Relaxed point defects in Ta3TeBr7 (P3m1)

Each is one defect in a periodic cell, named by the atoms that it adds and removes. Nearby atoms may have rearranged, and its site needn't be the most stable one. Unless it was free, the lattice is the bulk crystal's, which may come from another functional.

One interstitial Te atom (Br35Ta15Te6, charge +1, atomic moments summing to 0.7 μB), relaxed in r2SCAN+rVV10:
56
Lattice="3.5754 -6.1928 6.7828 10.7263 6.1928 0 0 12.3857 6.7828" pbc="T T T"
Ta 9.255 5.345 0.098
Br 1.824 3.05 1.378
Br 7.113 6.202 1.498
Br 5.288 3.14 1.586
Te 10.724 6.154 2.202
Br 10.727 9.059 4.212
Te 10.755 11.446 4.867
Br 1.92 0.644 5.047
Br 5.302 1.02 5.128
Br 3.616 4.221 5.071
Br 8.785 6.851 5.11
Br 7.142 10.472 5.063
Br 7.144 -2.088 5.163
Br 8.906 1.03 5.203
Br 12.485 0.988 5.153
Br 10.681 3.872 5.168
Br 5.492 7.306 5.198
Br 2.006 7.589 5.18
Br 8.751 13.783 5.157
Br 3.582 -2.201 5.396
Br 7.098 4.03 5.442
Br 3.66 10.411 5.473
Ta 10.736 7.656 6.531
Ta 2.142 5.528 6.724
Ta 8.636 11.74 6.726
Ta 3.576 -4.575 6.844
Ta 5.653 -0.865 6.825
Ta 12.15 5.155 6.831
Ta 5.047 5.384 6.837
Ta 8.538 -0.829 6.901
Ta 7.072 1.652 6.867
Ta 9.264 5.148 6.886
Ta 3.732 7.982 6.946
Ta 1.474 11.545 6.879
Ta 5.726 11.63 6.86
Ta 7.042 14.186 6.949
Br 9.013 9.309 7.796
Br 12.46 9.292 7.79
Br 3.504 0.001 8.113
Br 12.431 2.974 8.218
Br 5.261 3.095 8.214
Br 10.759 12.489 8.189
Br 7.172 6.158 8.253
Br 1.868 9.328 8.319
Br 5.521 9.352 8.296
Br 3.605 12.415 8.283
Br 8.919 15.514 8.312
Br 8.878 3.008 8.354
Te 10.721 6.263 8.874
Te 7.038 0.002 8.992
Te 3.566 6.193 8.961
Te 7.232 12.411 8.974
Br 5.39 7.196 11.933
Br 3.582 4.105 11.987
Br 8.839 7.335 11.997
Br 10.642 10.404 12.269

One interstitial Te atom (Br35Ta15Te6, charge +3, atomic moments summing to 0.7 μB), loosely relaxed in r2SCAN+rVV10:
56
Lattice="3.5754 -6.1928 6.7828 10.7263 6.1928 0 0 12.3857 6.7828" pbc="T T T"
Ta 9.2 5.426 0.17
Br 1.786 3.119 1.369
Br 5.302 3.129 1.528
Br 7.094 6.249 1.498
Te 10.713 6.273 2.216
Br 1.767 1.023 4.977
Br 5.37 1.003 4.967
Br 10.675 4.046 4.967
Br 3.554 4.202 4.996
Br 8.83 7.221 5.012
Br 9.043 0.988 5.057
Br 5.352 7.343 5.084
Br 3.585 -2.153 5.225
Br 7.14 4.135 5.219
Br 1.799 7.354 5.207
Br 7.151 10.327 5.16
Br 10.684 10.364 5.323
Br 8.937 13.449 5.435
Br 3.597 10.371 5.499
Ta 12.13 5.286 6.624
Ta 5.727 -0.886 6.658
Ta 7.185 1.646 6.651
Ta 9.24 5.306 6.677
Ta 5.046 5.407 6.698
Ta 10.654 7.794 6.657
Ta 3.581 -4.496 6.797
Ta 8.615 -0.848 6.792
Ta 2.141 5.409 6.753
Ta 3.624 7.928 6.896
Ta 8.633 11.424 6.915
Ta 5.727 11.55 6.893
Ta 1.549 11.627 6.98
Ta 7.073 14.136 6.995
Br 3.556 -0.102 7.905
Br 5.397 3.111 7.933
Br 12.497 9.244 7.872
Br 8.915 3.076 8.087
Br 12.474 3.096 8.098
Br 7.157 6.177 8.108
Br 8.972 9.2 8.224
Br 5.441 9.287 8.272
Br 10.779 12.329 8.258
Br 3.65 12.432 8.339
Br 1.851 9.312 8.358
Br 8.903 15.528 8.373
Te 7.07 0.047 8.827
Te 10.735 6.145 8.798
Te 3.619 6.112 8.909
Te 7.243 12.366 9.019
Te 3.353 2.235 9.925
Br 5.423 7.195 11.948
Br 7.234 10.221 11.857
Br 12.512 13.369 11.903
Br 8.951 7.244 11.996
Br 3.609 4.096 12.288
Br 10.763 10.296 12.253

One interstitial Te atom (Br35Ta15Te6, charge -1, atomic moments summing to 0.7 μB), loosely relaxed in r2SCAN+rVV10:
56
Lattice="3.5754 -6.1928 6.7828 10.7263 6.1928 0 0 12.3857 6.7828" pbc="T T T"
Br 2.42 2.707 0.824
Br 5.475 3.102 1.475
Br 7.128 6.086 1.473
Te 10.733 6.293 2.115
Br 5.475 1.032 5.033
Br 1.698 1.059 5.022
Br 10.67 4.243 4.985
Br 1.756 7.221 5.11
Br 5.37 7.224 5.082
Br 7.161 10.287 5.12
Br 8.972 13.414 5.101
Br 3.573 -2.043 5.164
Br 9.025 1.089 5.205
Br 3.572 4.049 5.177
Br 8.886 7.27 5.157
Br 7.165 4.126 5.409
Br 3.577 10.318 5.372
Br 10.723 10.312 5.477
Ta 3.562 -4.41 6.758
Ta 5.609 -0.926 6.817
Ta 8.576 -0.834 6.819
Ta 12.867 -0.8 6.79
Ta 12.27 5.309 6.807
Ta 2.126 5.36 6.826
Ta 5.031 5.366 6.809
Ta 9.293 5.376 6.834
Ta 10.723 7.84 6.843
Ta 3.575 7.863 6.797
Ta 5.72 11.546 6.812
Ta 8.607 11.546 6.822
Ta 1.44 11.571 6.808
Ta 7.172 14.061 6.8
Ta 7.164 1.655 6.854
Br 3.584 0.707 7.634
Br 11.868 2.734 7.57
Br 7.16 6.257 8.189
Br 1.776 9.283 8.19
Br 5.403 9.251 8.172
Br 8.923 9.283 8.241
Br 10.72 12.443 8.204
Br 9.007 15.479 8.163
Br 8.83 3.135 8.308
Br 5.421 3.184 8.285
Br 12.425 9.37 8.309
Br 3.614 12.251 8.274
Te 3.562 -2.085 8.626
Te 7.051 -0.063 8.942
Te 10.798 6.129 8.946
Te 3.584 6.205 8.916
Te 7.174 12.403 8.923
Br 12.547 13.345 11.739
Br 5.331 7.147 11.758
Br 7.208 10.396 11.777
Br 3.582 4.078 11.911
Br 8.898 7.25 11.932
Br 10.734 10.325 12.163

One interstitial Br atom (Br36Ta15Te5, charge +1), relaxed in r2SCAN+rVV10:
56
Lattice="3.5754 -6.1928 6.7828 10.7263 6.1928 0 0 12.3857 6.7828" pbc="T T T"
Ta 9.204 5.403 0.08
Br 2.294 3 0.918
Br 5.467 3.156 1.386
Br 7.13 6.2 1.425
Te 10.728 5.848 2.196
Br 10.801 8.523 2.813
Br 5.32 1.102 5.057
Br 8.998 1.125 5.096
Br 12.571 1.059 5.135
Br 3.551 4.122 5.124
Br 10.618 4.154 5.068
Br 1.766 7.246 5.143
Br 5.376 7.232 5.111
Br 7.175 10.291 5.118
Br 8.992 13.431 5.103
Br 1.86 1.051 5.234
Br 8.849 7.256 5.217
Br 3.553 -2.11 5.352
Br 7.123 4.16 5.383
Br 3.564 10.341 5.385
Br 10.732 10.345 5.476
Ta 5.735 -0.83 6.672
Ta 8.592 -0.803 6.717
Ta 7.152 14.073 6.746
Ta 7.14 1.698 6.759
Ta 12.131 5.326 6.802
Ta 2.124 5.364 6.847
Ta 5.022 5.356 6.824
Ta 3.594 7.862 6.817
Ta 5.728 11.562 6.787
Ta 8.607 11.564 6.821
Ta 3.592 -4.44 6.948
Ta 9.234 5.367 6.86
Ta 10.709 7.869 6.864
Ta 1.537 11.598 6.868
Br 12.046 2.963 7.821
Br 3.595 -0.234 8.229
Br 5.293 3.049 8.165
Br 1.814 9.3 8.22
Br 5.384 9.306 8.199
Br 12.528 9.273 8.248
Br 3.604 12.401 8.232
Br 10.726 12.425 8.238
Br 8.958 15.477 8.158
Br 8.817 3.112 8.26
Br 7.117 6.213 8.254
Br 8.926 9.309 8.255
Te 7.126 -0.024 8.849
Te 3.585 6.198 8.949
Te 7.146 12.453 8.897
Te 10.729 6.164 8.956
Br 7.235 10.416 11.672
Br 5.32 7.232 11.898
Br 8.885 7.256 11.886
Br 3.591 4.141 12.007
Br 10.779 10.37 12.11

One interstitial Br atom (Br36Ta15Te5, charge +3), loosely relaxed in r2SCAN+rVV10:
56
Lattice="3.5754 -6.1928 6.7828 10.7263 6.1928 0 0 12.3857 6.7828" pbc="T T T"
Ta 9.208 5.371 0.127
Br 1.837 3.026 1.34
Br 5.293 3.135 1.55
Br 7.095 6.222 1.486
Te 10.71 6.118 2.217
Br 10.755 8.928 4.097
Br 2.028 0.644 5.037
Br 7.141 -2.081 5.148
Br 12.493 0.99 5.144
Br 3.567 4.249 5.073
Br 8.755 6.845 5.139
Br 7.191 10.481 5.075
Br 8.763 13.762 5.135
Br 5.311 1.018 5.158
Br 8.909 1.045 5.21
Br 10.685 3.884 5.167
Br 5.476 7.315 5.169
Br 1.991 7.57 5.199
Br 10.749 11.394 5.196
Br 3.589 -2.204 5.393
Br 7.068 4.033 5.426
Br 3.662 10.42 5.455
Ta 10.802 7.687 6.413
Ta 8.697 11.752 6.746
Ta 3.579 -4.561 6.83
Ta 5.654 -0.883 6.838
Ta 12.176 5.187 6.802
Ta 5.032 5.405 6.814
Ta 2.095 5.534 6.765
Ta 5.728 11.654 6.835
Ta 8.528 -0.831 6.885
Ta 7.083 1.681 6.874
Ta 9.222 5.112 6.887
Ta 3.746 7.998 6.928
Ta 1.524 11.589 6.897
Ta 7.048 14.19 6.905
Br 12.475 9.265 7.742
Br 9.054 9.31 7.773
Br 3.499 -0.069 8.202
Br 12.417 2.982 8.177
Br 5.253 3.115 8.204
Br 7.141 6.157 8.231
Br 1.898 9.351 8.318
Br 5.533 9.357 8.259
Br 3.63 12.436 8.276
Br 10.76 12.489 8.272
Br 8.889 15.524 8.313
Br 8.872 3.015 8.377
Te 10.652 6.266 8.82
Te 7.019 0.018 8.992
Te 3.533 6.178 8.956
Te 7.257 12.381 8.951
Br 5.384 7.2 11.91
Br 8.842 7.341 11.967
Br 3.586 4.105 12.071
Br 10.646 10.415 12.254

One interstitial Br atom (Br36Ta15Te5, charge -1), relaxed in r2SCAN+rVV10:
56
Lattice="3.5754 -6.1928 6.7828 10.7263 6.1928 0 0 12.3857 6.7828" pbc="T T T"
Br 2.343 2.966 0.928
Br 5.476 3.136 1.41
Br 7.159 6.132 1.445
Te 10.727 6.039 2.184
Br 10.75 9.165 2.813
Br 10.608 4.198 4.985
Br 12.584 1.049 5.143
Br 1.78 1.071 5.149
Br 5.33 1.074 5.055
Br 9.026 1.117 5.111
Br 3.521 4.108 5.135
Br 5.365 7.225 5.106
Br 8.982 13.388 5.121
Br 1.75 7.217 5.158
Br 8.884 7.29 5.165
Br 7.172 10.286 5.166
Br 3.566 -2.08 5.362
Br 7.113 4.148 5.355
Br 3.583 10.313 5.394
Br 10.721 10.369 5.607
Ta 5.751 -0.864 6.682
Ta 8.635 -0.807 6.743
Ta 12.122 5.319 6.746
Ta 7.15 1.674 6.754
Ta 5.009 5.346 6.816
Ta 9.24 5.374 6.801
Ta 3.58 7.856 6.829
Ta 1.426 11.514 6.831
Ta 5.7 11.555 6.83
Ta 7.164 14.063 6.784
Ta 9.33 17.709 6.811
Ta 2.125 5.358 6.889
Ta 10.704 7.859 6.86
Ta 8.597 11.557 6.88
Ta 3.586 -4.453 7.026
Br 11.975 2.936 7.745
Br 3.589 -0.111 8.11
Br 9.001 15.421 8.144
Br 5.296 3.045 8.154
Br 8.797 3.125 8.237
Br 7.121 6.207 8.216
Br 1.79 9.239 8.209
Br 5.394 9.27 8.209
Br 12.538 9.248 8.272
Br 8.917 9.281 8.297
Br 3.589 12.318 8.271
Br 10.728 12.4 8.312
Te 7.132 -0.034 8.853
Te 10.734 6.124 8.925
Te 7.128 12.444 8.937
Te 3.609 6.198 8.962
Br 7.272 10.406 11.687
Br 3.602 4.1 11.858
Br 5.333 7.232 11.939
Br 8.893 7.236 11.914
Br 10.773 10.33 12.118

One interstitial Br atom (Br36Ta15Te5, charge +2, atomic moments summing to 0.7 μB), loosely relaxed in r2SCAN+rVV10:
56
Lattice="3.5754 -6.1928 6.7828 10.7263 6.1928 0 0 12.3857 6.7828" pbc="T T T"
Ta 9.203 5.389 0.067
Br 5.469 3.168 1.394
Br 7.141 6.187 1.429
Te 10.735 5.832 2.174
Br 10.818 8.49 2.822
Br 5.309 1.098 5.048
Br 8.997 1.124 5.096
Br 12.571 1.053 5.135
Br 3.54 4.119 5.118
Br 10.613 4.144 5.071
Br 5.379 7.235 5.102
Br 1.766 7.258 5.145
Br 7.176 10.302 5.115
Br 8.988 13.454 5.097
Br 8.864 7.261 5.25
Br 1.832 1.036 5.311
Br 3.535 -2.114 5.352
Br 7.126 4.158 5.374
Br 3.571 10.343 5.376
Br 10.726 10.358 5.495
Ta 5.73 -0.829 6.666
Ta 8.592 -0.803 6.714
Ta 7.126 1.69 6.748
Ta 7.147 14.09 6.747
Ta 9.225 5.335 6.847
Ta 12.12 5.261 6.835
Ta 2.127 5.377 6.841
Ta 5.019 5.353 6.81
Ta 3.606 7.871 6.811
Ta 1.551 11.59 6.848
Ta 5.726 11.566 6.786
Ta 8.602 11.594 6.815
Ta 3.616 -4.463 6.928
Ta 10.677 7.948 6.929
Br 5.87 -3.19 7.682
Br 12.055 2.945 7.82
Br 3.571 -0.276 8.243
Br 5.302 3.056 8.165
Br 8.829 3.12 8.238
Br 7.138 6.212 8.229
Br 1.822 9.297 8.215
Br 5.389 9.304 8.195
Br 3.598 12.392 8.232
Br 10.73 12.421 8.245
Br 8.961 15.475 8.158
Br 8.905 9.324 8.266
Br 12.53 9.294 8.264
Te 7.119 -0.036 8.846
Te 3.596 6.197 8.944
Te 7.147 12.463 8.896
Te 10.739 6.219 8.972
Br 7.232 10.417 11.671
Br 5.334 7.224 11.881
Br 8.885 7.259 11.885
Br 3.593 4.142 11.992
Br 10.776 10.374 12.106

Ta in place of one Te atom (Br35Ta16Te4, charge +1), relaxed in r2SCAN+rVV10:
55
Lattice="3.5754 -6.1928 6.7828 10.7263 6.1928 0 0 12.3857 6.7828" pbc="T T T"
Ta 9.193 5.309 0.187
Br 1.756 3.123 1.499
Br 5.328 3.082 1.483
Br 7.13 6.197 1.513
Ta 10.711 6.217 2.046
Br 1.786 1.05 4.937
Br 8.949 7.226 4.926
Br 10.751 4.127 4.967
Br 8.994 1.006 5.134
Br 5.351 1.059 5.084
Br 3.575 4.113 5.075
Br 5.401 7.246 5.096
Br 1.767 7.281 5.143
Br 7.163 10.307 5.101
Br 8.938 13.473 5.147
Br 7.118 -2.127 5.161
Br 12.498 1.014 5.237
Br 3.582 -1.999 5.343
Br 7.16 4.116 5.307
Br 10.73 10.36 5.318
Br 3.641 10.282 5.411
Ta 9.279 5.362 6.704
Ta 12.177 5.396 6.722
Ta 10.728 7.887 6.704
Ta 8.564 -0.858 6.834
Ta 5.683 -0.802 6.802
Ta 7.155 1.681 6.779
Ta 5.038 5.348 6.769
Ta 2.139 5.362 6.783
Ta 3.613 7.846 6.821
Ta 5.726 11.514 6.84
Ta 8.612 11.552 6.799
Ta 7.116 14.039 6.85
Ta 3.564 -4.437 6.938
Ta 1.518 11.495 6.982
Br 8.985 3.113 8.118
Br 7.188 6.221 8.103
Br 8.938 9.255 8.116
Br 12.534 9.257 8.103
Br 3.54 0.052 8.151
Br 5.38 3.104 8.169
Br 12.474 3.132 8.205
Br 5.393 9.257 8.241
Br 10.742 12.381 8.199
Br 1.802 9.267 8.308
Br 3.581 12.383 8.305
Br 8.924 15.472 8.313
Te 10.711 6.225 8.836
Te 7.115 0.042 8.929
Te 3.612 6.148 8.925
Te 7.179 12.347 8.954
Br 5.372 7.206 12.045
Br 8.881 7.208 11.95
Br 3.57 4.099 12.067
Br 10.642 10.268 12.204

Ta in place of one Te atom (Br35Ta16Te4, charge -1, atomic moments summing to 1.4 μB), loosely relaxed in r2SCAN+rVV10:
55
Lattice="3.5754 -6.1928 6.7828 10.7263 6.1928 0 0 12.3857 6.7828" pbc="T T T"
Ta 9.228 5.33 0.201
Br 1.774 3.133 1.487
Br 5.321 3.078 1.459
Br 7.12 6.187 1.525
Ta 10.71 6.221 2.101
Br 1.765 1.031 4.815
Br 10.747 4.169 4.832
Br 8.975 7.218 4.805
Br 3.585 4.116 5.047
Br 7.123 -2.12 5.136
Br 9 1.01 5.107
Br 5.35 1.063 5.066
Br 1.766 7.277 5.123
Br 5.399 7.255 5.076
Br 7.157 10.308 5.077
Br 8.938 13.465 5.12
Br 12.481 1.021 5.232
Br 3.587 -2.002 5.327
Br 7.159 4.121 5.283
Br 10.733 10.362 5.294
Br 3.633 10.285 5.414
Ta 9.32 5.39 6.653
Ta 12.141 5.409 6.673
Ta 10.732 7.84 6.651
Ta 5.687 -0.801 6.79
Ta 8.564 -0.843 6.819
Ta 7.164 1.68 6.762
Ta 2.153 5.358 6.77
Ta 5.035 5.359 6.758
Ta 3.605 7.837 6.816
Ta 5.729 11.52 6.827
Ta 8.608 11.547 6.782
Ta 7.124 14.036 6.833
Ta 3.56 -4.466 6.957
Ta 1.485 11.518 6.996
Br 3.546 0.058 8.123
Br 5.375 3.101 8.146
Br 8.984 3.111 8.085
Br 7.185 6.214 8.086
Br 8.944 9.257 8.09
Br 12.532 9.262 8.082
Br 12.474 3.146 8.192
Br 5.401 9.257 8.226
Br 10.744 12.392 8.174
Br 1.812 9.262 8.31
Br 3.596 12.375 8.312
Br 8.919 15.462 8.304
Te 10.713 6.221 8.823
Te 7.118 0.047 8.915
Te 3.609 6.141 8.923
Te 7.182 12.348 8.939
Br 8.884 7.208 11.929
Br 5.385 7.215 12.037
Br 3.572 4.092 12.054
Br 10.65 10.273 12.2

Ta in place of one Br atom (Br34Ta16Te5, charge +2), loosely relaxed in r2SCAN+rVV10:
55
Lattice="3.5754 -6.1928 6.7828 10.7263 6.1928 0 0 12.3857 6.7828" pbc="T T T"
Ta 9.34 5.469 0.091
Br 7.108 6.18 1.448
Ta 2.252 2.49 1.492
Br 5.254 3.031 1.465
Te 10.864 6.577 2.133
Br 10.627 4.139 5
Br 3.485 -2.003 5.073
Br 1.808 1.119 5.127
Br 5.363 7.223 5.104
Br 1.762 7.277 5.111
Br 8.852 7.258 5.1
Br 7.203 10.309 5.077
Br 9.012 13.47 5.086
Br 8.934 0.995 5.202
Br 12.504 1.059 5.181
Br 3.576 4.063 5.159
Br 5.372 0.901 5.281
Br 10.736 10.335 5.338
Br 7.103 4.066 5.417
Br 3.593 10.395 5.383
Ta 3.846 -4.117 6.66
Ta 12.09 5.361 6.707
Ta 5.495 -1.444 6.803
Ta 8.52 -0.941 6.8
Ta 2.109 5.375 6.789
Ta 5.012 5.362 6.832
Ta 9.221 5.363 6.773
Ta 3.574 7.89 6.795
Ta 10.676 7.888 6.786
Ta 5.796 11.568 6.761
Ta 8.654 11.571 6.779
Ta 1.501 11.733 6.772
Ta 7.219 14.067 6.783
Ta 7.127 1.595 6.903
Br 12.505 3.121 8.023
Br 3.527 -0.17 8.093
Br 5.32 3.021 8.244
Br 8.92 3.034 8.179
Br 7.127 6.197 8.218
Br 8.912 9.305 8.179
Br 12.493 9.286 8.179
Br 5.355 9.356 8.194
Br 1.791 9.458 8.174
Br 3.622 12.527 8.206
Br 10.739 12.451 8.181
Br 8.97 15.587 8.226
Te 6.928 -0.251 8.908
Te 3.522 6.22 8.915
Te 10.703 6.176 8.877
Te 7.207 12.416 8.911
Br 5.406 7.22 11.619
Br 7.195 10.241 11.752
Br 8.976 7.27 11.89
Br 3.589 4.201 11.967
Br 10.763 10.354 12.227

Ta in place of one Br atom (Br34Ta16Te5, charge +4), loosely relaxed in r2SCAN+rVV10:
55
Lattice="3.5754 -6.1928 6.7828 10.7263 6.1928 0 0 12.3857 6.7828" pbc="T T T"
Br 5.352 3.079 1.32
Br 1.774 3.102 1.417
Br 7.158 6.187 1.364
Te 10.751 6.183 2.091
Br 8.966 1.064 5.049
Br 5.312 1.026 5.055
Br 12.491 1.056 5.081
Br 3.536 4.034 5.117
Br 10.733 4.161 5.053
Br 5.351 7.191 5.066
Br 7.184 10.264 5.062
Ta 10.742 10.708 5.132
Br 1.701 7.112 5.188
Br 8.967 7.337 5.25
Br 9.003 13.343 5.199
Br 3.566 -2.048 5.346
Br 1.768 1.135 5.295
Br 7.142 4.144 5.294
Br 3.583 10.279 5.287
Ta 3.615 -4.548 6.741
Ta 8.614 -0.822 6.732
Ta 7.128 1.656 6.722
Ta 5.001 5.304 6.739
Ta 1.457 11.53 6.729
Ta 5.703 11.518 6.718
Ta 5.713 -0.841 6.758
Ta 9.238 5.279 6.774
Ta 12.2 5.27 6.81
Ta 3.57 7.867 6.762
Ta 10.725 8.657 6.765
Ta 7.13 14.093 6.788
Ta 1.941 5.094 6.905
Ta 8.806 11.285 6.871
Br 8.956 3.11 8.106
Br 7.132 6.187 8.114
Br 1.796 9.255 8.134
Br 5.387 9.261 8.082
Br 3.627 12.366 8.084
Br 8.95 15.447 8.141
Br 3.551 -0.012 8.219
Br 5.361 3.097 8.152
Br 12.484 3.089 8.151
Br 10.72 12.379 8.317
Br 8.869 9.285 8.444
Br 12.556 9.285 8.476
Te 10.701 6.356 8.738
Te 7.159 12.404 8.846
Te 7.171 0.008 8.87
Te 3.564 6.232 8.865
Br 3.572 4.062 11.849
Br 5.404 7.223 11.824
Br 8.95 7.22 11.841
Br 7.147 10.274 11.857
Br 10.739 10.305 12.095
Ta 12.859 11.542 13.533

Ta in place of one Br atom (Br34Ta16Te5, charge +6), loosely relaxed in r2SCAN+rVV10:
55
Lattice="3.5754 -6.1928 6.7828 10.7263 6.1928 0 0 12.3857 6.7828" pbc="T T T"
Br 1.751 3.113 1.447
Br 5.315 3.098 1.352
Br 7.144 6.182 1.371
Te 10.749 6.158 2.086
Ta 10.807 10.36 4.923
Br 5.306 1.021 5.02
Br 8.952 1.075 5.038
Br 12.485 1.06 5.08
Br 10.754 4.124 5.054
Br 5.371 7.229 5.058
Br 3.494 4.114 5.214
Br 1.735 7.17 5.221
Br 8.979 7.29 5.25
Br 7.23 10.338 5.22
Br 8.98 13.39 5.249
Br 1.791 1.079 5.28
Br 7.145 4.159 5.28
Br 3.599 10.304 5.272
Br 3.568 -2.067 5.35
Ta 3.613 -4.552 6.742
Ta 8.602 -0.788 6.731
Ta 7.108 1.664 6.705
Ta 1.429 11.529 6.704
Ta 5.696 -0.832 6.754
Ta 1.597 5.053 6.845
Ta 9.264 5.222 6.777
Ta 12.225 5.217 6.821
Ta 5.099 5.356 6.761
Ta 3.616 7.938 6.764
Ta 10.758 8.547 6.791
Ta 9.207 11.244 6.779
Ta 5.58 11.616 6.764
Ta 7.058 14.189 6.814
Br 5.348 3.126 8.137
Br 8.936 3.093 8.122
Br 7.16 6.198 8.125
Br 1.825 9.28 8.146
Br 5.385 9.309 8.11
Br 3.575 12.41 8.105
Br 3.55 -0.012 8.218
Br 12.48 3.055 8.176
Br 8.922 15.463 8.158
Br 8.908 9.285 8.394
Br 12.56 9.274 8.45
Br 10.73 12.452 8.434
Te 3.541 6.176 8.787
Te 10.718 6.273 8.769
Te 7.208 12.354 8.762
Te 7.14 0.035 8.867
Br 3.548 4.068 11.832
Br 5.385 7.222 11.798
Br 8.941 7.261 11.822
Br 7.142 10.277 11.875
Br 10.722 10.327 12.092
Ta 12.842 11.546 13.526

Ta in place of one Br atom (Br34Ta16Te5, charge -2), loosely relaxed in r2SCAN+rVV10:
55
Lattice="3.5754 -6.1928 6.7828 10.7263 6.1928 0 0 12.3857 6.7828" pbc="T T T"
Ta 9.323 5.446 0.051
Ta 2.691 3.218 1.345
Br 7.096 6.188 1.417
Br 5.414 3.049 1.46
Te 3.406 5.9 2.199
Te 10.786 6.328 2.166
Br 5.331 1.137 4.976
Br 7.145 10.289 5.045
Br 9.012 13.423 5.017
Br 1.762 1.038 5.073
Br 10.654 4.078 5.062
Br 1.749 7.248 5.139
Br 5.36 7.199 5.122
Br 8.846 7.191 5.109
Br 3.524 -2.054 5.213
Br 8.898 0.996 5.15
Br 12.509 1.129 5.154
Br 3.549 4.056 5.202
Br 10.726 10.301 5.366
Br 3.575 10.351 5.398
Br 7.111 4.068 5.451
Ta 5.606 -1.075 6.652
Ta 7.212 14.027 6.73
Ta 3.759 -4.357 6.834
Ta 8.479 -0.944 6.797
Ta 9.252 5.318 6.82
Ta 12.106 5.337 6.77
Ta 2.109 5.364 6.844
Ta 10.675 7.807 6.799
Ta 3.566 7.869 6.828
Ta 5.763 11.594 6.77
Ta 8.587 11.563 6.759
Ta 1.433 11.665 6.81
Ta 7.05 1.486 6.851
Ta 4.997 5.345 6.86
Br 3.54 -0.036 8.053
Br 8.867 2.979 8.231
Br 12.56 3.121 8.175
Br 5.358 9.334 8.197
Br 8.899 9.277 8.175
Br 12.478 9.269 8.209
Br 1.804 9.364 8.218
Br 10.711 12.419 8.202
Br 3.585 12.616 8.166
Br 8.976 15.517 8.169
Br 5.306 3.02 8.252
Br 7.121 6.174 8.257
Te 10.698 6.157 8.928
Te 7.195 12.427 8.894
Te 3.549 6.211 8.959
Br 7.198 10.328 11.564
Br 5.435 7.282 11.804
Br 8.939 7.264 11.83
Br 3.573 4.182 11.899
Br 10.733 10.354 12.168

Ta in place of one Br atom (Br34Ta16Te5, charge +1, atomic moments summing to 0.7 μB), loosely relaxed in r2SCAN+rVV10:
55
Lattice="3.5754 -6.1928 6.7828 10.7263 6.1928 0 0 12.3857 6.7828" pbc="T T T"
Ta 9.372 5.475 0.107
Ta 2.458 2.551 1.393
Br 5.287 3.021 1.508
Br 7.101 6.166 1.46
Te 10.885 6.619 2.12
Br 10.622 4.139 5
Br 3.471 -1.996 5.062
Br 1.787 1.113 5.122
Br 5.352 7.214 5.099
Br 8.839 7.248 5.096
Br 1.756 7.273 5.106
Br 7.183 10.308 5.088
Br 9.005 13.47 5.087
Br 5.36 0.921 5.249
Br 8.933 0.974 5.21
Br 12.521 1.078 5.209
Br 3.571 4.054 5.161
Br 10.718 10.336 5.344
Br 7.099 4.051 5.423
Br 3.601 10.395 5.389
Ta 3.876 -4.099 6.667
Ta 5.49 -1.371 6.749
Ta 12.084 5.364 6.713
Ta 8.488 -0.963 6.812
Ta 2.104 5.372 6.786
Ta 5.001 5.352 6.831
Ta 9.212 5.356 6.774
Ta 3.565 7.888 6.796
Ta 10.658 7.88 6.783
Ta 5.781 11.569 6.784
Ta 8.644 11.569 6.783
Ta 1.505 11.766 6.769
Ta 7.219 14.063 6.791
Ta 7.123 1.556 6.906
Br 12.515 3.143 8.026
Br 3.509 -0.124 8.068
Br 5.318 3.016 8.248
Br 8.915 3.02 8.182
Br 7.12 6.19 8.22
Br 5.367 9.329 8.191
Br 8.901 9.302 8.186
Br 12.479 9.286 8.177
Br 1.785 9.44 8.163
Br 10.734 12.448 8.179
Br 8.976 15.577 8.232
Br 3.634 12.452 8.277
Te 6.903 -0.288 8.917
Te 3.519 6.216 8.913
Te 10.682 6.178 8.881
Te 7.214 12.413 8.918
Br 5.412 7.242 11.599
Br 7.189 10.256 11.701
Br 8.957 7.272 11.918
Br 3.601 4.214 11.961
Br 10.759 10.345 12.242

Ta in place of one Br atom (Br34Ta16Te5, charge +5, atomic moments summing to 0.7 μB), relaxed in r2SCAN+rVV10:
55
Lattice="3.5754 -6.1928 6.7828 10.7263 6.1928 0 0 12.3857 6.7828" pbc="T T T"
Br 5.308 3.092 1.347
Br 7.135 6.183 1.372
Br 1.75 3.109 1.452
Te 10.74 6.151 2.092
Ta 10.851 10.369 4.926
Br 5.302 1.024 5.025
Br 8.942 1.074 5.038
Br 10.746 4.113 5.044
Br 5.384 7.237 5.024
Br 12.483 1.054 5.084
Br 3.502 4.117 5.216
Br 1.73 7.178 5.225
Br 8.99 7.298 5.231
Br 7.238 10.342 5.196
Br 8.974 13.391 5.239
Br 1.79 1.073 5.271
Br 7.143 4.164 5.286
Br 3.599 10.301 5.28
Br 3.56 -2.071 5.359
Ta 8.59 -0.786 6.735
Ta 7.103 1.672 6.712
Ta 1.424 11.518 6.716
Ta 3.602 -4.557 6.753
Ta 5.688 -0.828 6.76
Ta 1.618 5.067 6.85
Ta 9.274 5.24 6.77
Ta 12.197 5.223 6.822
Ta 5.096 5.399 6.771
Ta 3.646 7.911 6.768
Ta 10.762 8.543 6.779
Ta 9.212 11.242 6.759
Ta 5.597 11.6 6.76
Ta 7.053 14.174 6.808
Br 5.353 3.133 8.142
Br 8.943 3.092 8.116
Br 7.169 6.21 8.123
Br 5.395 9.303 8.109
Br 3.575 12.41 8.096
Br 3.543 -0.022 8.229
Br 12.473 3.056 8.181
Br 1.825 9.273 8.151
Br 8.913 15.461 8.162
Br 8.908 9.285 8.377
Br 12.568 9.272 8.44
Br 10.728 12.454 8.424
Te 3.538 6.176 8.818
Te 10.718 6.286 8.779
Te 7.221 12.345 8.756
Te 7.134 0.04 8.87
Br 3.546 4.067 11.836
Br 5.38 7.216 11.816
Br 8.931 7.254 11.82
Br 7.131 10.279 11.877
Br 10.713 10.326 12.093
Ta 12.839 11.54 13.532
